Relaxed point defects in Sr12Al14O33 (I-4)

Each is one defect in a periodic cell, named by the atoms that it adds and removes. Nearby atoms may have rearranged, and its site needn't be the most stable one. Unless it was free, the lattice is the bulk crystal's, which may come from another functional.

One Al vacancy (Al27O66Sr24, net moment 1 μB), relaxed in r2SCAN:
117
Lattice="0 0 12.265 12.3448 0 0 12.3448 12.3448 12.265" pbc="T T T"
Al 12.345 0.064 0.089
O 1.402 0.362 1.106
Al 2.994 0.195 1.903
O 3.511 1.873 2.076
O 9.781 0.465 3.376
O 12.786 2.307 3.444
O 7.79 2.513 4.069
Al 6.192 3.261 4.35
Al 11.94 3.348 4.536
Al 9.172 1.563 4.614
Sr 2.491 2.151 4.957
O 10.371 2.721 5.127
O 6.558 4.801 5.165
O 5.112 2.291 5.295
Sr 6.158 0.087 5.848
O 8.694 0.444 5.879
O 12.946 3.619 5.914
O 1.232 0.394 6.326
Sr 12.671 5.954 6.339
O 7.932 6.708 6.718
O 2.275 1.159 7.11
O 10.392 5.327 7.093
O 17.618 5.997 7.503
Sr 11.224 3.012 7.61
Sr 5.037 3.303 7.56
O 15.37 4.42 7.851
Al 15.863 6.076 7.878
Al 9.243 6.366 7.874
O 4.961 0.677 8.081
O 9.78 8.018 8.306
O 10.19 0.75 8.423
Sr 0.371 0.171 8.687
Al 6.201 0.047 9.182
O 12.965 2.492 9.306
O 8.614 5.78 9.446
O 15.843 6.564 9.603
O 19.253 8.542 9.79
O 5.277 3.78 9.956
Sr 18.37 6.163 10.013
O 10.465 3.56 10.142
Sr 15.067 4.012 10.165
O 6.812 1.284 10.268
O 14.025 8.809 10.258
Al 12.454 9.619 10.467
Sr 9.323 1.379 10.668
Al 12.065 2.98 10.69
Al 9.218 4.671 10.686
Sr 9.134 7.964 10.745
Al 15.346 7.761 10.774
Al 18.281 9.522 10.825
Al 6.346 2.86 10.94
Sr 15.357 11.035 10.994
O 16.648 8.901 11.14
O 7.928 3.619 11.27
O 11.391 8.661 11.443
O 13.002 4.161 11.542
O 11.714 1.559 11.697
O 9.79 5.748 11.967
Sr 12.392 6.388 12.015
O 14.837 6.962 12.235
O 19.046 9.806 12.412
O 18.4 6.757 12.527
Sr 18.578 12.316 12.513
O 5.732 2.456 12.554
O 8.521 0.85 12.993
O 15.843 4.327 13.069
O 16.37 11.481 13.24
O 8.827 8.001 13.283
O 23.465 11.769 13.443
Sr 13.636 3.008 13.604
Al 15.213 5.897 13.594
Al 9.502 6.381 13.609
Al 4.584 3.112 13.732
Sr 16.836 8.952 13.658
Al 20.06 9.273 13.743
Sr 7.928 3.139 13.807
Sr 10.976 9.307 13.778
Al 21.84 12.193 14.006
O 11.142 6.838 14.148
O 13.597 5.518 14.261
O 21.111 10.583 14.29
O 8.586 5.382 14.687
O 16.217 6.777 14.702
O 5.691 3.714 14.977
Sr 6.227 6.189 14.981
O 18.991 8.745 15.016
Al 12.316 6.161 15.274
Sr 12.429 12.279 15.709
O 14.947 12.012 15.813
O 11.509 9.954 16.094
O 16.667 9.655 16.188
O 11.506 4.977 16.256
O 12.956 7.362 16.396
Al 18.302 9.102 16.606
Sr 21.584 10.614 16.834
Sr 15.489 7.518 16.851
Al 15.476 10.759 16.92
Sr 9.158 4.937 17.122
Al 12.548 8.961 17.064
O 18.056 7.494 17.32
O 14.148 9.674 17.347
O 19.296 10.138 17.567
Al 6.334 6.256 18.407
O 16.266 11.37 18.358
O 11.915 8.6 18.676
O 14.869 7.102 19.156
O 22.051 10.48 19.312
Al 21.46 12.122 19.739
Sr 19.871 9.187 19.802
Al 15.802 12.229 19.806
Al 10.842 9.257 19.903
Sr 14.149 9.286 19.919
O 19.833 11.775 20.41
O 14.948 11.307 20.972
O 11.94 9.945 21.079
O 17.928 11.179 22.558
O 12.804 11.245 23.378

N in place of one O atom (Al14NO32Sr12, charge -1), loosely relaxed in r2SCAN:
59
Lattice="6.1724 -6.1724 6.1325 6.1724 6.1724 6.1325 -6.1724 -6.1724 6.1325" pbc="T T T"
O 2.432 -0.479 3.416
O -0.777 -2.366 3.838
Al 3.09 -1.564 4.626
Sr 2.807 1.709 4.723
Al 0.25 -3.346 4.819
O 1.859 -2.688 5.213
O 5.065 2.494 5.332
O 3.761 -0.477 5.847
Al 6.145 -6.11 6.113
Sr -0.036 -6.238 6.387
O -0.504 -3.753 6.378
O 2.233 -5.396 6.927
O 4.821 -6.694 7.106
O -4.798 -5.735 7.092
O 2.76 1.815 7.273
Sr 7.391 -3.205 7.446
Al 3.422 0.175 7.473
Al -1.593 -3.184 7.646
Sr 4.847 3.166 7.663
Sr 1.725 -3.141 7.79
Al 3.28 -6.374 7.89
Al -3.294 -6.096 7.93
O 7.435 -0.662 8.109
O 5.043 0.628 8.057
O 2.609 -7.992 8.222
O -2.603 -4.486 8.24
Sr 0.135 -0.023 8.395
O 2.517 -0.883 8.488
O -0.52 -2.479 8.815
Al 6.216 -0.018 9.189
O 3.647 -5.76 9.507
O 6.924 -3.714 9.722
O -1.861 -8.813 10.075
Sr 6.138 -6.106 10.068
N 1.626 -3.648 10.304
O 5.558 -1.196 10.316
O 6.831 1.233 10.272
Al -0.219 -9.342 10.486
Al 0.043 -2.8 10.483
Sr 3.118 -7.9 10.731
Al 3.043 -4.624 10.741
Sr 2.929 -1.418 10.832
Sr 9.361 1.297 10.828
Al 5.965 -2.853 10.863
O 0.386 -1.127 11.039
O 4.355 -3.506 11.169
O 0.772 -8.216 11.348
O -0.511 -10.762 11.496
Sr 0.124 -5.872 11.913
O 2.689 -5.733 12.091
O 6.417 -5.6 12.289
O 6.756 -2.52 12.441
O 3.442 -8.147 13.207
O 3.909 -0.989 13.153
Al 2.899 -6.512 13.663
Sr 4.499 -3.41 13.65
Al 7.735 -3.135 13.778
O 3.858 -5.562 14.74
O 6.626 -3.651 15.047

N in place of one O atom (Al14NO32Sr12, charge +1), loosely relaxed in r2SCAN:
59
Lattice="6.1724 -6.1724 6.1325 6.1724 6.1724 6.1325 -6.1724 -6.1724 6.1325" pbc="T T T"
Sr 0.105 -0.031 3.327
O 2.599 -0.507 3.383
O -0.704 -2.297 3.922
Al 3.176 -1.568 4.661
Sr 3.145 1.739 4.666
Al 0.301 -3.308 4.892
O 1.913 -2.648 5.238
O 5.28 2.46 5.511
O 3.782 -0.45 5.867
Al -6.08 -6.178 6.178
Sr 0.107 -6.193 6.465
O -0.377 -3.691 6.485
O 2.443 -5.46 6.839
O -4.795 -5.627 7.243
O 2.675 1.736 7.215
O 5.023 -6.776 7.261
Al 3.43 0.139 7.501
Al -1.468 -3.124 7.742
Sr 7.56 -3.088 7.689
Sr 1.799 -3.265 7.82
Sr 4.907 3.051 7.78
Al 3.404 -6.411 7.903
Al -3.196 -6.005 7.917
O 7.582 -0.568 8.215
O 5.025 0.551 8.153
O 2.732 -8.023 8.261
O -2.534 -4.406 8.291
O 2.451 -0.892 8.484
O -0.456 -2.426 8.983
Sr 0.178 -0.001 9.015
Al 6.275 -0.015 9.242
O 3.815 -5.746 9.497
O 1.008 -4.847 9.692
O 7.051 -3.895 9.975
O -1.751 -8.83 10.204
N 1.804 -3.676 10.321
O 5.698 -1.284 10.323
O 6.813 1.264 10.331
Al -0.132 -9.444 10.592
Al 0.173 -2.858 10.587
Sr 3.149 -7.939 10.781
Al 3.228 -4.711 10.786
Sr 3.145 -1.443 10.778
Sr 9.353 1.302 10.753
Al 6.066 -2.893 10.971
O 0.649 -1.238 11.204
O -0.464 -11.048 11.271
O 4.474 -3.586 11.336
O 0.851 -8.419 11.564
Sr 0.193 -5.992 11.868
O 2.748 -5.807 12.06
O 6.745 -2.558 12.577
O 3.969 -0.844 13.061
O 3.59 -8.08 13.283
Al 3.017 -6.448 13.673
Sr 4.51 -3.131 13.836
Al 7.812 -3.115 13.854
O 4.042 -5.443 14.635
O 6.711 -3.629 15.119

N in place of one O atom (Al14NO32Sr12, charge +3, atomic moments summing to 1.5 μB), loosely relaxed in r2SCAN:
59
Lattice="6.1724 -6.1724 6.1325 6.1724 6.1724 6.1325 -6.1724 -6.1724 6.1325" pbc="T T T"
O 2.505 -0.432 3.332
O -0.754 -2.234 3.813
Sr 3.115 1.839 4.494
Al 3.098 -1.535 4.559
Al 0.228 -3.257 4.788
O 1.864 -2.644 5.168
O 5.398 2.28 5.42
O 3.718 -0.427 5.784
Al 6.14 -6.153 6.134
Sr -0.079 -6.177 6.315
O -0.462 -3.632 6.385
O 2.209 -5.469 6.86
O 2.655 1.903 7.014
O 4.859 -6.723 7.184
O -4.93 -5.61 7.194
N 1.247 -0.698 7.19
Al 3.414 0.384 7.269
Al -1.556 -3.078 7.641
Sr 7.479 -3.092 7.61
Sr 1.688 -3.323 7.676
Sr 4.889 3.155 7.676
Al -3.326 -5.977 7.844
Al 3.251 -6.413 7.859
O -2.636 -4.367 8.142
O 2.171 -0.695 8.14
O 7.362 -0.57 8.057
O 4.851 0.59 8.169
O 2.615 -8.015 8.26
O -0.483 -2.578 8.945
Al 6.161 0.016 9.191
Sr 6.155 -6.109 9.438
O 3.602 -5.675 9.432
O 6.979 -3.823 9.917
O -1.792 -8.769 10.136
O 1.823 -3.494 10.178
O 5.558 -1.243 10.258
O 6.722 1.297 10.25
Al -0.192 -9.462 10.489
Al 0.195 -2.882 10.554
Sr 3.127 -7.92 10.742
Al 3.085 -4.607 10.719
Sr 3.072 -1.322 10.777
Sr 9.218 1.37 10.773
Al 5.966 -2.852 10.915
O -0.603 -11.042 11.209
O 0.53 -1.243 11.164
O 4.35 -3.517 11.252
O 0.836 -8.47 11.453
Sr 0.049 -6.189 11.954
O 2.53 -5.693 11.976
O 6.608 -2.494 12.531
O 3.818 -0.826 12.98
O 3.549 -7.944 13.288
Al 2.812 -6.358 13.593
Sr 4.388 -3.088 13.775
Al 7.694 -3.077 13.782
O 3.723 -5.326 14.625
O 6.613 -3.738 15.013
Sr 5.833 -6.193 15.201

N in place of one O atom (Al14NO32Sr12, atomic moments summing to 0.6 μB), loosely relaxed in r2SCAN:
59
Lattice="6.1724 -6.1724 6.1325 6.1724 6.1724 6.1325 -6.1724 -6.1724 6.1325" pbc="T T T"
O 2.552 -0.455 3.362
O -0.846 -2.422 3.647
Sr -0.004 -0.052 3.566
Al 3.142 -1.552 4.606
Sr 3.03 1.731 4.613
Al 0.176 -2.966 4.968
O 1.991 -2.761 5.086
O 3.667 -0.47 5.894
N 0.132 -1.163 6
Al 6.165 -6.161 6.14
Sr 0.021 -6.104 6.317
O -0.598 -3.776 6.408
O -2.269 -6.938 6.912
O 2.289 -5.313 6.929
O 2.642 1.841 7.109
O 4.876 -6.687 7.212
O -4.879 -5.612 7.192
Al 3.328 0.239 7.489
Sr 1.698 -2.942 7.588
Sr 4.861 3.137 7.578
Al -1.575 -3.07 7.67
Sr 7.479 -3.094 7.664
Al 3.29 -6.328 7.897
Al -3.292 -5.948 7.887
O 7.411 -0.526 8.14
O 4.942 0.628 8.091
O 2.604 -7.945 8.214
O -2.678 -4.323 8.267
Sr -0.008 -0.054 8.369
O 2.385 -0.745 8.535
O -0.497 -2.504 8.936
Al 6.174 0.112 9.239
O 3.654 -5.706 9.515
O 6.944 -3.828 9.93
O -1.694 -8.706 10.15
O 1.805 -3.526 10.151
O 5.587 -1.217 10.264
O 6.737 1.342 10.342
Al -0.141 -9.488 10.507
Al 0.185 -2.883 10.517
Al 3.071 -4.595 10.736
Sr 9.256 1.323 10.736
Sr 3.204 -7.912 10.768
Sr 3.027 -1.282 10.78
Al 5.941 -2.831 10.915
O -0.557 -11.031 11.242
O 4.324 -3.485 11.286
O 0.538 -1.345 11.303
O -0.811 -3.951 11.444
O 0.885 -8.482 11.48
Sr -0.004 -6.206 12.032
O 2.486 -5.672 12
O 6.645 -2.504 12.515
O 3.478 -7.973 13.304
Al 2.84 -6.343 13.607
Al 7.727 -3.06 13.786
Sr 4.438 -3.039 13.815
O 3.835 -5.312 14.562
O 6.642 -3.678 15.013

N in place of one O atom (Al14NO32Sr12, charge +2, atomic moments summing to 0.7 μB), loosely relaxed in r2SCAN:
59
Lattice="6.1724 -6.1724 6.1325 6.1724 6.1724 6.1325 -6.1724 -6.1724 6.1325" pbc="T T T"
O 2.488 -0.45 3.321
O -0.798 -2.245 3.813
Sr 3.116 1.803 4.532
Al 3.094 -1.535 4.561
Al 0.199 -3.262 4.78
O 1.837 -2.645 5.122
O 5.39 2.277 5.423
O 3.76 -0.424 5.746
Al 6.126 -6.164 6.13
Sr -0.05 -6.165 6.32
O -0.488 -3.63 6.381
O 2.222 -5.383 6.881
O 2.705 1.955 7.034
O 4.846 -6.716 7.192
O -4.932 -5.621 7.185
N 1.502 -0.57 7.294
Al 3.24 0.289 7.283
Al -1.576 -3.085 7.645
Sr 7.467 -3.092 7.625
Sr 1.662 -3.145 7.663
Sr 4.842 3.107 7.671
Al -3.329 -5.979 7.848
Al 3.243 -6.368 7.866
O 7.368 -0.565 8.091
O 4.818 0.552 8.087
O -2.66 -4.366 8.154
O 2.567 -7.957 8.258
O 2.307 -0.749 8.501
O -0.523 -2.598 8.963
Al 6.098 0.016 9.163
Sr 6.153 -6.136 9.438
O 3.621 -5.682 9.457
O 6.965 -3.84 9.924
O -1.811 -8.795 10.132
O 1.806 -3.519 10.187
O 6.676 1.294 10.232
O 5.553 -1.25 10.26
Al -0.205 -9.471 10.493
Al 0.185 -2.894 10.557
Sr 3.089 -7.91 10.736
Al 3.074 -4.612 10.727
Sr 3.056 -1.334 10.794
Sr 9.215 1.362 10.757
Al 5.956 -2.856 10.916
O -0.603 -11.056 11.199
O 0.514 -1.268 11.189
O 4.345 -3.529 11.268
O 0.807 -8.476 11.474
Sr 0.004 -6.177 12.014
O 2.523 -5.698 11.989
O 6.608 -2.494 12.526
O 3.852 -0.817 13.012
O 3.52 -7.964 13.279
Al 2.814 -6.366 13.603
Sr 4.409 -3.101 13.783
Al 7.702 -3.066 13.778
O 3.766 -5.351 14.617
O 6.618 -3.707 15.017
Sr 5.946 -6.23 15.141

K in place of one Sr atom (Al14KO33Sr11, charge -1), loosely relaxed in r2SCAN:
59
Lattice="6.1724 -6.1724 6.1325 6.1724 6.1724 6.1325 -6.1724 -6.1724 6.1325" pbc="T T T"
O 2.52 -0.427 3.406
O -0.642 -2.385 3.592
Al 3.121 -1.546 4.618
Sr 3.032 1.766 4.576
Al 0.264 -3.286 4.746
O 1.893 -2.693 5.078
O 5.302 2.273 5.289
O 3.678 -0.473 5.901
Al 6.142 -6.129 6.166
O -0.676 -3.63 6.217
Sr -0.08 -6.108 6.35
O 2.199 -5.579 6.837
O 2.638 1.855 7.055
O 4.855 -6.659 7.237
O -4.84 -5.661 7.17
Sr 7.451 -3.15 7.536
Al 3.333 0.269 7.485
Sr 4.856 3.177 7.547
Al -1.559 -3.114 7.642
K 1.995 -3.102 7.714
Al 3.24 -6.403 7.921
Al -3.291 -6.033 7.905
O 7.356 -0.606 8.095
Sr -0.044 -0.119 8.115
O 4.953 0.673 8.085
O -2.559 -4.45 8.211
O 2.664 -8.039 8.309
O 2.359 -0.624 8.565
O -0.47 -2.54 8.87
Al 6.16 0.038 9.195
O 3.55 -5.655 9.49
Sr 6.135 -6.125 9.794
O 6.977 -3.722 9.879
O -1.721 -8.704 10.147
O 5.534 -1.186 10.293
O 6.806 1.238 10.292
O 1.772 -3.517 10.355
Al -0.118 -9.426 10.495
Al 0.148 -2.846 10.488
Al 3.08 -4.596 10.808
Sr 2.948 -1.299 10.783
Al 5.948 -2.801 10.919
Sr 9.338 1.328 10.855
Sr 3.52 -7.802 10.951
O 4.333 -3.444 11.244
O 0.426 -1.275 11.248
O -0.533 -10.863 11.434
O 0.949 -8.38 11.382
O 5.469 -6.402 12.006
Sr 0.044 -6.147 11.987
O 2.492 -5.623 12.112
O 6.651 -2.48 12.531
O 3.868 -0.909 13.089
O 3.398 -8.063 13.427
Al 2.839 -6.394 13.675
Sr 4.428 -3.211 13.768
Al 7.728 -3.074 13.81
O 3.778 -5.404 14.73
O 6.602 -3.719 15

K in place of one Sr atom (Al14KO33Sr11, charge +1), loosely relaxed in r2SCAN:
59
Lattice="6.1724 -6.1724 6.1325 6.1724 6.1724 6.1325 -6.1724 -6.1724 6.1325" pbc="T T T"
Sr 0.125 0.025 3.279
O 2.645 -0.458 3.36
O -0.702 -2.253 3.841
Al 3.186 -1.534 4.628
Sr 3.222 1.752 4.59
Al 0.291 -3.25 4.839
O 1.896 -2.585 5.199
O 5.487 2.357 5.456
O 3.778 -0.46 5.892
Al -6.067 -6.117 6.131
Sr 0.062 -6.133 6.415
O -0.371 -3.606 6.436
O 2.355 -5.356 6.919
O 2.724 1.83 7.114
O 4.97 -6.677 7.17
O -4.792 -5.682 7.227
Al 3.381 0.222 7.485
Al -1.474 -3.065 7.694
Sr 1.826 -3.08 7.698
Sr 4.918 3.13 7.703
K 7.447 -3.057 7.84
Al 3.378 -6.357 7.88
Al -3.185 -5.956 7.879
O 2.767 -7.995 8.201
O 7.549 -0.393 8.157
O 4.957 0.595 8.213
O -2.441 -4.402 8.253
O 2.377 -0.79 8.457
O -0.372 -2.525 8.959
Sr 0.075 -0.003 8.981
Al 6.268 0.037 9.248
O 3.75 -5.677 9.481
O -1.8 -8.861 10.183
O 7.071 -4.009 10.218
O 1.903 -3.522 10.214
O 0.702 -7.603 10.326
O 5.751 -1.279 10.291
O 6.806 1.304 10.339
Al -0.136 -9.393 10.435
Al 0.298 -2.843 10.564
Al 3.185 -4.598 10.749
Sr 3.187 -1.298 10.744
Sr 3.179 -7.868 10.77
Sr 9.356 1.33 10.773
Al 6.071 -2.876 11.014
O -0.421 -10.991 11.201
O 0.652 -1.222 11.18
O 4.424 -3.485 11.307
O 0.863 -8.453 11.597
O 2.668 -5.664 12.035
Sr 0.131 -6.051 12.124
O 6.69 -2.449 12.62
O 3.972 -0.798 13.014
O 3.706 -7.918 13.267
Al 2.995 -6.35 13.643
Sr 4.476 -3.07 13.807
Al 7.813 -3.072 13.812
O 3.99 -5.349 14.638
O 6.725 -3.734 15.022

K in place of one Sr atom (Al14KO33Sr11, atomic moments summing to 0.8 μB), loosely relaxed in r2SCAN:
59
Lattice="6.1724 -6.1724 6.1325 6.1724 6.1724 6.1325 -6.1724 -6.1724 6.1325" pbc="T T T"
O 2.522 -0.427 3.382
O -0.699 -2.321 3.671
Al 3.105 -1.536 4.611
Sr 3.058 1.762 4.579
Al 0.24 -3.287 4.747
O 1.857 -2.663 5.057
O 5.337 2.279 5.347
O 3.652 -0.466 5.898
Al 6.143 -6.15 6.132
O -0.633 -3.618 6.249
Sr -0.063 -6.112 6.349
O 2.229 -5.566 6.812
O 2.658 1.867 7.065
O 4.878 -6.697 7.225
O -4.882 -5.666 7.19
Al 3.313 0.265 7.486
Al -1.553 -3.109 7.645
Sr 7.497 -3.131 7.581
Sr 4.855 3.13 7.611
K 1.966 -3.081 7.69
Al 3.255 -6.409 7.891
Al -3.297 -6.014 7.886
O 7.381 -0.6 8.099
O 4.946 0.633 8.084
O -2.598 -4.419 8.192
O 2.656 -8.031 8.308
O 2.344 -0.607 8.588
Sr -0.025 -0.077 8.622
O -0.492 -2.563 8.907
Al 6.158 0.016 9.192
O 3.589 -5.68 9.474
Sr 6.157 -6.13 9.609
O 6.988 -3.77 9.89
O -1.738 -8.708 10.164
O 5.555 -1.228 10.282
O 6.769 1.247 10.274
O 1.797 -3.523 10.352
Al -0.144 -9.434 10.501
Al 0.168 -2.873 10.505
Al 3.086 -4.617 10.778
Sr 3.009 -1.331 10.762
Sr 9.295 1.357 10.811
Sr 3.335 -7.873 10.857
Al 5.973 -2.834 10.925
O 0.454 -1.246 11.157
O -0.548 -10.952 11.308
O 4.383 -3.539 11.274
O 0.914 -8.421 11.425
Sr 0.027 -6.164 12.007
O 5.653 -6.311 12.108
O 2.539 -5.693 12.057
O 6.657 -2.484 12.532
O 3.86 -0.88 13.058
O 3.451 -8.035 13.368
Al 2.851 -6.395 13.656
Sr 4.434 -3.154 13.791
Al 7.731 -3.075 13.804
O 3.792 -5.379 14.681
O 6.611 -3.692 15.011

Pd in place of one Al atom (Al13O33PdSr12, charge -1), loosely relaxed in r2SCAN:
59
Lattice="6.1724 -6.1724 6.1325 6.1724 6.1724 6.1325 -6.1724 -6.1724 6.1325" pbc="T T T"
O 2.338 -0.412 3.331
O -0.988 -2.421 3.874
Al 2.935 -1.478 4.618
Sr 2.757 1.775 4.61
Al 0.109 -3.344 4.822
O 1.63 -2.508 5.196
O 5.09 2.464 5.242
O 5.366 -4.684 5.526
O 3.618 -0.37 5.825
Al 6.17 -6.078 6.21
Sr 0.116 -6.258 6.334
O -0.486 -3.814 6.419
O -4.591 -5.6 6.807
O 2.432 -5.373 6.802
O -2.133 -7.027 7.076
O 5.118 -6.662 7.495
Sr 7.477 -3.099 7.53
Al -1.574 -3.094 7.597
Al 3.552 0.052 7.576
Sr 4.896 3.116 7.635
Sr 1.781 -3.192 7.687
O 5.299 0.402 7.819
O 2.714 -7.981 7.943
Al 3.388 -6.367 7.869
Al -3.248 -5.973 7.889
O 3.014 1.615 8.216
O -2.63 -4.339 8.284
O 2.66 -1.121 8.498
O 7.787 -0.72 8.498
Sr 0.377 0.175 8.555
O -0.443 -2.419 8.764
Al 6.311 -0.062 9.156
O 3.423 -5.734 9.534
O 6.685 -3.848 9.638
Sr 5.949 -6.185 10.102
O -2.031 -8.795 10.18
Sr 2.624 -8.771 10.179
O 5.427 -1.178 10.183
O 6.751 1.275 10.231
O 1.567 -3.596 10.277
Al 0.002 -2.736 10.441
Sr 9.267 1.232 10.577
Al -0.45 -9.403 10.734
Al 5.797 -2.839 10.717
Al 2.915 -4.627 10.793
Sr 2.956 -1.285 10.932
O 0.372 -1.148 11.128
O 4.206 -3.497 11.193
O 0.567 -8.279 11.583
Sr -0.014 -5.96 11.717
O 2.392 -5.532 12.194
O 6.589 -2.4 12.212
O 7.049 -5.154 12.421
O 3.529 -8.068 13.024
Pd 7.909 -3.479 13.234
Al 2.987 -6.461 13.581
Sr 4.771 -3.208 13.768
O 4.1 -5.497 14.511
O 6.569 -3.682 15.441

Pd in place of one Al atom (Al13O33PdSr12, charge +1), loosely relaxed in r2SCAN:
59
Lattice="6.1724 -6.1724 6.1325 6.1724 6.1724 6.1325 -6.1724 -6.1724 6.1325" pbc="T T T"
O 0.36 -2.489 2.891
Sr 0.016 -0.023 3.32
O 2.577 -0.379 3.401
Al 3.119 -1.497 4.618
Sr 3.037 1.773 4.619
Pd 0.145 -3.056 4.709
O -0.677 -1.386 5.159
O 1.974 -2.681 5.287
O 5.346 2.249 5.324
O 3.649 -0.458 5.928
Al 6.164 -6.15 6.154
Sr -0.007 -6.13 6.347
O -0.474 -3.751 6.554
O -2.296 -6.961 6.919
O 2.246 -5.372 6.956
O 2.585 1.823 7.12
O 4.847 -6.66 7.191
O -4.882 -5.599 7.192
Al 3.267 0.233 7.52
Sr 4.858 3.136 7.501
Al -1.589 -3.052 7.706
Sr 1.671 -3.092 7.696
Sr 7.457 -3.084 7.685
Al 3.264 -6.359 7.916
Al -3.292 -5.947 7.894
O 7.358 -0.557 8.108
O 4.862 0.639 8.186
O 2.659 -8.001 8.279
O -2.664 -4.332 8.262
O 2.273 -0.77 8.511
O -0.504 -2.466 8.96
Al 6.144 0.028 9.23
O 3.611 -5.7 9.517
O 6.943 -3.845 9.963
O -1.791 -8.751 10.203
O 1.793 -3.531 10.215
O 5.54 -1.273 10.261
O 6.842 1.149 10.367
Al -0.194 -9.441 10.543
Al 0.177 -2.873 10.534
Sr 3.088 -7.833 10.842
Al 3.07 -4.607 10.774
Sr 3.046 -1.312 10.787
Sr 9.242 1.327 10.807
Al 5.938 -2.858 10.954
O -0.535 -11.048 11.2
O 0.505 -1.282 11.233
O 4.326 -3.515 11.326
O 0.796 -8.429 11.527
O 2.497 -5.678 12.047
Sr -0.029 -6.161 12.086
O 6.634 -2.495 12.55
O 3.421 -8 13.361
Al 2.822 -6.362 13.662
Sr 4.35 -3.075 13.836
Al 7.709 -3.061 13.819
O 3.835 -5.374 14.646
Sr 6.136 -6.156 15.081
O 6.605 -3.623 15.058

Pd in place of one Al atom (Al13O33PdSr12, charge -3), relaxed in r2SCAN:
59
Lattice="6.1724 -6.1724 6.1325 6.1724 6.1724 6.1325 -6.1724 -6.1724 6.1325" pbc="T T T"
Al 0.025 -0.012 0.03
O 2.588 -0.464 3.377
O -0.851 -2.202 3.649
Sr 0.066 -0.041 3.589
Al 3.232 -1.532 4.624
Sr 2.935 1.788 4.647
Pd -0.517 -3.253 5.343
O 5.308 2.32 5.341
O 2.205 -2.658 5.368
O 3.768 -0.347 5.816
O 2.404 -5.479 6.855
O 4.945 -6.784 7.234
O -4.843 -5.655 7.206
O -0.315 -4.219 7.175
O 2.734 1.824 7.179
Sr 7.489 -3.168 7.537
Al 3.355 0.185 7.454
Sr 1.766 -3.226 7.623
Al -1.556 -3.119 7.735
Sr 4.931 3.04 7.732
Al 3.358 -6.43 7.902
Al -3.25 -5.952 7.904
O 7.313 -0.714 7.909
O 4.936 0.487 8.152
O 2.626 -8.013 8.266
O -2.757 -4.297 8.327
O 2.298 -0.823 8.364
O -0.599 -2.287 8.996
Al 6.187 -0.247 9.187
O 3.631 -5.663 9.48
O 6.977 -3.797 9.738
O -1.623 -8.655 10.051
O 1.667 -3.626 10.144
O 5.529 -1.519 10.203
O 7.023 0.835 10.208
Al -0.128 -9.512 10.469
Al 0.131 -2.799 10.509
Al 3.008 -4.6 10.733
Sr 3.096 -1.252 10.705
Sr 9.225 1.416 10.749
Sr 3.217 -7.907 10.795
Al 5.936 -3.314 11.062
O 4.116 -3.39 11.294
O 0.633 -1.339 11.346
O -0.532 -10.98 11.354
O 0.887 -8.446 11.371
Sr 0.013 -6.163 11.928
O 6.069 -5.052 11.919
O 2.469 -5.7 11.991
Sr 6.3 -0.101 12.292
O 6.726 -2.52 12.516
O 3.909 -0.792 13.044
O 3.511 -7.958 13.364
Al 2.774 -6.381 13.611
Sr 4.47 -3.097 13.737
Al 7.753 -3.124 13.799
Sr 6.102 -6.184 14.056
O 3.747 -5.31 14.547
O 6.658 -3.79 15.001

Pd in place of one Al atom (Al13O33PdSr12, charge -2, atomic moments summing to 1 μB), loosely relaxed in r2SCAN:
59
Lattice="6.1724 -6.1724 6.1325 6.1724 6.1724 6.1325 -6.1724 -6.1724 6.1325" pbc="T T T"
O 2.404 -0.387 3.338
O -0.722 -2.405 3.709
Al 3.072 -1.516 4.543
Sr 2.887 1.791 4.643
Al 0.272 -3.358 4.763
O 1.836 -2.614 5.148
O 5.177 2.11 5.195
O 5.484 -4.181 5.687
O 3.601 -0.481 5.893
Sr -0.011 -6.217 6.42
O -0.477 -3.614 6.367
O -4.067 -5.446 6.552
O 2.07 -5.254 7.125
O 2.714 1.887 7.192
Sr 7.279 -3.358 7.331
Sr 5.041 3.341 7.381
Al 3.369 0.27 7.514
Al -1.499 -3.137 7.731
Sr 1.793 -2.972 7.681
Al 3.115 -6.412 7.876
Al -3.079 -6.02 7.889
O 7.365 -0.684 8.075
O 5.005 0.652 8.082
O 2.385 -7.947 8.373
O -2.312 -4.508 8.427
Sr 0.024 0 8.53
O 2.444 -0.735 8.589
O -0.374 -2.465 8.941
Al 6.196 -0.005 9.2
O 3.735 -5.831 9.471
O 6.847 -3.777 9.741
O -1.829 -8.664 9.996
O 1.66 -3.942 10.034
Sr 6.148 -6.157 10.189
O 5.538 -1.179 10.324
O 6.85 1.197 10.312
Al -0.249 -9.275 10.502
Al 0.193 -3.089 10.534
Al 3.083 -4.707 10.69
Sr 3.208 -7.998 10.754
Al 5.884 -2.844 10.844
O 4.216 -3.428 11.106
Sr 2.9 -1.12 11.054
Sr 9.5 1.131 11.056
O 0.885 -8.207 11.265
O 0.76 -2.028 11.808
Sr 0.036 -6.119 12.011
O 2.631 -5.694 12.099
Pd 0.045 -0.014 12.095
O 5.937 -5.641 12.43
O 6.698 -2.578 12.427
O 10.348 -0.724 12.707
O 3.469 -8.148 13.315
O 4.107 -1.057 13.29
Sr 4.456 -3.497 13.634
Al 2.854 -6.519 13.686
Al 7.669 -3.118 13.814
O 3.75 -5.587 14.835
O 6.566 -3.72 15.076
